Relaxed surfaces of YNi3Si2 (Imma)

Miller indices refer to the conventional cell with roughly a = 6.9 Å, b = 9.2 Å, c = 5.3 Å. A slab's termination, or an adsorbate's site, needn't be the most stable one. Unless it was free, the lattice is the bulk crystal's, which may come from another functional.

A (101) slab (36 Ni, 24 Si and 12 Y atoms), relaxed in r2SCAN:
72
Lattice="8.6115 0 0 0 9.1589 0 0 0 27.8502" pbc="T T F"
Ni 2.122 6.869 8.03
Si 3.636 5.264 8.436
Si 3.636 8.475 8.436
Si 7.892 0.738 8.473
Si 7.892 3.841 8.473
Y 3.069 2.29 8.687
Y 7.607 6.869 8.695
Ni 1.403 4.63 8.909
Ni 5.786 4.616 8.929
Ni 1.403 9.109 8.909
Ni 5.786 9.122 8.929
Ni 0.37 2.29 9.765
Ni 4.682 6.869 9.807
Y 6.122 2.29 10.503
Ni 3.798 0.041 10.64
Ni 3.798 4.538 10.64
Y 1.902 6.869 10.638
Ni 8.081 0 10.679
Ni 8.081 4.58 10.679
Si 1.649 0.767 10.994
Si 1.649 3.812 10.994
Si 5.955 5.359 11.015
Si 5.955 8.38 11.015
Ni 3.202 2.29 11.786
Ni 7.503 6.869 11.813
Si 4.692 0.739 12.66
Si 4.692 3.841 12.66
Si 0.379 5.313 12.668
Si 0.379 8.426 12.668
Ni 2.537 0.027 13.025
Y 0.017 2.29 12.994
Ni 2.537 4.552 13.025
Ni 6.833 4.617 13.039
Y 4.376 6.869 13.039
Ni 6.833 9.122 13.039
Ni 5.822 2.29 13.93
Ni 1.541 6.869 13.92
Ni 0.53 0.037 14.811
Y 2.987 2.29 14.811
Ni 0.53 4.542 14.811
Ni 4.826 4.607 14.825
Ni 4.826 9.131 14.825
Y 7.346 6.869 14.856
Si 6.984 0.733 15.182
Si 6.984 3.846 15.182
Si 2.671 5.318 15.19
Si 2.671 8.42 15.19
Ni 8.471 2.29 16.037
Ni 4.16 6.869 16.065
Si 1.408 0.779 16.836
Si 1.408 3.8 16.836
Si 5.714 5.347 16.857
Si 5.714 8.391 16.857
Ni 7.893 0 17.171
Y 5.461 2.29 17.212
Ni 3.565 4.621 17.21
Ni 7.893 4.579 17.171
Ni 3.565 9.118 17.21
Y 1.241 6.869 17.348
Ni 2.681 2.29 18.043
Ni 6.993 6.869 18.085
Ni 1.577 0.036 18.921
Ni 5.96 0.05 18.941
Ni 1.577 4.543 18.921
Ni 5.96 4.529 18.941
Y 8.367 2.29 19.155
Y 4.294 6.869 19.163
Si 3.727 0.684 19.414
Si 3.727 3.895 19.414
Si 8.082 5.318 19.377
Si 8.082 8.42 19.377
Ni 5.241 2.29 19.82

A (101) slab (18 Ni, 12 Si and 6 Y atoms), relaxed in r2SCAN with the first 12 atoms held:
36
Lattice="6.2858 0 0 -0.3869 6.2738 0 0 0 27.0339" pbc="T T F"
Ni 0.505 3.879 11.833
Si 2.668 3.92 12.65
Si 0.412 6.041 12.65
Y 4.674 1.629 13.025
Ni 1.744 1.855 13.033
Ni 4.694 4.992 13.033
Ni 2.328 5.819 13.925
Ni 0.35 0.372 14.817
Ni 3.299 3.509 14.817
Y 0.369 3.735 14.825
Si 2.376 1.444 15.2
Si 4.244 5.597 15.2
Ni 2.691 6.205 7.995
Si 5.272 0.026 8.441
Si 3.038 2.127 8.441
Y 0.575 3.954 8.727
Ni 1.006 1.019 8.897
Ni 3.904 4.204 8.897
Ni 4.937 1.908 9.808
Ni 2.597 2.769 10.645
Ni 5.553 5.899 10.645
Y 2.589 6.097 10.625
Si 0.603 1.724 11.004
Si 4.633 3.845 11.004
Ni 4.532 1.478 16.057
Si 0.412 1.54 16.834
Si 4.462 3.643 16.834
Ni 2.462 2.575 17.201
Ni 5.368 5.753 17.201
Y 2.091 5.567 17.326
Ni 0.167 3.52 18.059
Ni 1.066 1.141 18.916
Ni 4.023 4.271 18.916
Y 4.559 1.506 19.15
Si 2.026 3.191 19.391
Si -0.276 5.356 19.391

A (110) slab (24 Ni, 16 Si and 8 Y atoms), relaxed in r2SCAN:
48
Lattice="6.2858 0 0 1.783 9.6404 0 0 0 26.19" pbc="T T F"
Ni 6.455 1.774 7.841
Si 4.468 0.785 8.138
Si 2.02 5.605 8.102
Y 2.22 8.555 8.675
Y 4.504 3.759 8.778
Ni 1.494 3.59 9.025
Ni 5.573 8.429 8.977
Ni 2.451 1.184 9.145
Ni 6.439 5.941 9.346
Si 4.345 6.722 9.789
Si 6.582 1.851 9.97
Ni 2.547 5.504 10.376
Ni 4.672 0.634 10.525
Si 4.424 9.125 10.703
Si 6.837 4.39 10.915
Ni 4.786 5.181 11.508
Ni 0.73 0.293 11.55
Y 2.744 2.503 11.627
Y 6.752 7.429 11.662
Ni 5.696 2.64 11.926
Ni 3.416 7.429 11.94
Si 2.653 5.375 12.626
Si 5.081 0.579 12.749
Ni 4.721 9.47 12.952
Ni 6.76 4.7 13.238
Si 4.616 3.951 13.441
Si 2.543 8.795 13.564
Ni 1.779 6.74 14.25
Ni 4.002 1.89 14.264
Y 4.729 6.741 14.528
Y 0.668 2.026 14.563
Ni 2.682 4.237 14.64
Ni 6.695 8.989 14.682
Si 2.861 0.139 15.275
Si 7.057 5.045 15.487
Ni 5.025 3.896 15.665
Ni 2.648 8.666 15.814
Si 3.116 2.679 16.22
Si 7.136 7.448 16.401
Ni 5.042 8.229 16.844
Ni 0.961 3.345 17.045
Ni 1.918 0.939 17.165
Ni 5.908 5.741 17.213
Y 5.194 0.771 17.412
Y 2.975 5.615 17.515
Si 5.23 3.744 18.052
Si 3.175 8.565 18.088
Ni 3.243 2.755 18.349

A (211) slab (24 Ni, 16 Si and 8 Y atoms), relaxed in r2SCAN:
48
Lattice="6.2858 0 0 -1.8645 9.625 0 0 0 25.8061" pbc="T T F"
Si 4.199 5.279 7.831
Ni 2.172 6.266 7.782
Si 1.731 0.746 8.095
Y 4.011 8.257 8.477
Y 1.738 3.721 8.7
Ni 0.69 8.38 8.759
Ni 3.811 1.174 8.968
Ni -0.274 6.013 8.987
Ni 4.965 3.539 9.084
Si -0.25 1.537 9.342
Si 1.749 6.725 9.855
Ni 3.703 5.616 10.117
Ni 1.684 0.627 10.444
Si 1.867 9.157 10.486
Si -0.603 4.724 10.831
Ni 0.394 2.738 11.296
Ni 5.621 0.361 11.429
Y 3.664 2.539 11.385
Ni 1.544 5.123 11.446
Y -0.56 7.632 11.551
Ni 2.83 7.451 11.771
Si 3.688 5.379 12.386
Si 1.248 1.011 12.63
Ni 1.405 9.558 12.68
Ni -0.477 4.665 13.126
Si 1.544 3.588 13.176
Si 3.526 8.844 13.42
Ni 4.384 6.773 14.035
Y 1.488 6.591 14.255
Y 5.414 2.059 14.421
Ni 3.457 4.238 14.377
Ni -0.616 9.1 14.36
Ni 2.398 1.86 14.51
Si 1.53 9.5 14.975
Si -0.939 5.067 15.32
Ni 1.108 3.971 15.362
Ni 3.511 8.607 15.69
Si -0.821 7.498 15.951
Si 3.042 3.062 16.464
Ni 4.113 1.059 16.722
Ni 5.267 3.424 16.838
Ni 1.202 8.211 16.819
Ni 0.238 5.844 17.047
Y 1.055 0.878 17.106
Y 3.203 5.967 17.329
Si 1.061 3.852 17.711
Ni -1.244 7.957 18.024
Si 3.015 8.944 17.975

A (121) slab (48 Ni, 32 Si and 16 Y atoms), relaxed in r2SCAN:
96
Lattice="8.6115 0 0 2.0382 12.4052 0 0 0 27.6546" pbc="T T F"
Ni 6.738 1.823 7.888
Si 8.041 3.574 8.084
Si 9.013 9.61 8.233
Y 1.192 1.047 8.48
Y 2.39 7.252 8.503
Ni 1.462 4.31 8.564
Ni 2.449 10.436 8.56
Ni 5.891 4.202 8.65
Ni 6.881 10.345 8.656
Si 3.673 4.453 8.787
Si 4.651 10.658 8.788
Si 4.891 2.193 9.144
Si 5.839 8.411 9.205
Ni 3.81 0.169 9.381
Ni 4.856 6.376 9.426
Y 7.777 6.016 9.632
Y 8.774 12.204 9.685
Ni 2.814 2.632 10.14
Ni 8.03 8.708 10.104
Ni 7.106 2.618 10.169
Ni 3.799 8.852 10.225
Si 0.664 3.466 10.423
Si 1.618 9.656 10.448
Ni 2.37 5.14 10.714
Ni 3.324 11.349 10.69
Si 2.649 0.636 11.237
Si 3.692 6.849 11.29
Ni 0.494 1.373 11.39
Ni 4.821 1.42 11.387
Ni 1.525 7.576 11.374
Ni 5.867 7.613 11.422
Y 5.26 4.286 11.495
Y 6.268 10.487 11.491
Si 6.924 1.629 12.177
Si 7.982 7.782 12.156
Si 9.292 5.575 12.283
Si 10.282 11.773 12.294
Ni 8.102 3.601 12.366
Ni 9.085 9.781 12.41
Y 2.402 3.086 12.982
Y 3.393 9.293 13.008
Ni 7.104 5.935 13.183
Ni 2.77 5.962 13.205
Ni 8.125 12.148 13.18
Ni 3.772 12.151 13.178
Si 3.95 0.519 13.33
Si 4.994 6.766 13.389
Ni 5.385 2.24 13.835
Ni 6.513 8.463 13.82
Si 6.904 3.937 14.266
Si 7.948 10.184 14.324
Ni 9.128 4.741 14.45
Ni 4.794 4.767 14.472
Ni 5.811 10.96 14.475
Ni 10.164 10.957 14.476
Y 8.505 1.41 14.647
Y 9.497 7.617 14.672
Ni 2.813 0.921 15.245
Ni 3.796 7.101 15.288
Si 2.606 5.128 15.372
Si 3.654 11.335 15.361
Si 3.916 2.921 15.499
Si 4.975 9.074 15.478
Y 5.63 0.216 16.163
Ni 6.031 3.09 16.233
Y 6.638 6.416 16.159
Ni 1.761 3.126 16.281
Ni 2.792 9.33 16.264
Ni 7.077 9.283 16.267
Si 8.206 3.853 16.365
Si 9.25 10.066 16.417
Ni 0.917 5.563 16.941
Ni 2.001 11.759 16.965
Si 1.668 1.047 17.207
Si 2.623 7.237 17.232
Ni 8.099 1.851 17.43
Ni 4.792 8.084 17.485
Ni 9.084 8.07 17.515
Ni 3.868 1.994 17.55
Y 4.121 4.687 18.022
Y 5.162 10.903 17.97
Ni 7.042 4.327 18.229
Ni 8.088 10.534 18.274
Si 6.059 2.292 18.45
Si 7.007 8.51 18.511
Si 7.247 0.044 18.866
Si 8.226 6.25 18.867
Ni 5.017 0.358 18.998
Ni 6.007 6.501 19.004
Ni 0.838 0.267 19.094
Ni 1.825 6.393 19.091
Y 0.896 3.451 19.151
Y 2.094 9.656 19.174
Si 2.885 1.092 19.422
Si 3.857 7.129 19.57
Ni 5.16 8.88 19.766
